Relaxed point defects in Ca2NiPd2 (Immm)

Each is one defect in a periodic cell, named by the atoms that it adds and removes. Nearby atoms may have rearranged, and its site needn't be the most stable one. Unless it was free, the lattice is the bulk crystal's, which may come from another functional.

One interstitial H atom (Ca16HNi8Pd16), relaxed in r2SCAN with the lattice free:
41
Lattice="8.4831 5.503 0 8.4787 -5.4961 0 -0.0022 -5.4996 -8.6324" pbc="T T T"
Ca 6.353 -8.254 -6.911
Ca 10.613 -8.226 -6.921
Ca 6.348 -2.659 -6.89
Ca 10.586 -2.722 -6.918
Ca 4.235 -5.481 -6.037
Ca 8.477 -5.483 -6.037
Ca 12.699 -5.461 -6.019
Ca 8.493 0.036 -6.019
Ni 8.473 -8.22 -4.309
Pd 6.354 -6.831 -4.333
Pd 10.594 -6.842 -4.322
Pd 2.115 -4.104 -4.32
Pd 6.356 -4.1 -4.333
Pd 10.596 -4.101 -4.319
Pd 14.837 -4.097 -4.306
Ni 4.236 -2.722 -4.328
Ni 8.476 -2.72 -4.33
Ni 12.717 -2.718 -4.312
Pd 6.356 -1.332 -4.307
Pd 10.596 -1.342 -4.318
Ca 8.49 -5.463 -2.62
Ca 4.237 0.018 -2.602
Ca 8.479 0.017 -2.602
Ca 12.701 0.039 -2.62
Ca 6.355 -2.754 -1.728
Ca 10.615 -2.727 -1.718
Ca 6.35 2.84 -1.749
Ca 10.588 2.778 -1.721
Pd 8.485 -4.102 -0.003
Pd 4.204 -1.388 -0.003
Pd 8.501 -1.393 -0.003
Pd 12.73 -1.347 -0.003
Ni 6.328 -0.107 -0.003
Ni 2.129 0.028 -0.003
Ni 10.598 0.025 -0.003
Ni 14.845 0.04 -0.003
Pd 4.242 1.4 -0.003
H 6.716 1.399 -0.003
Pd 8.496 1.39 -0.003
Pd 12.711 1.392 -0.003
Pd 8.494 4.167 -0.003
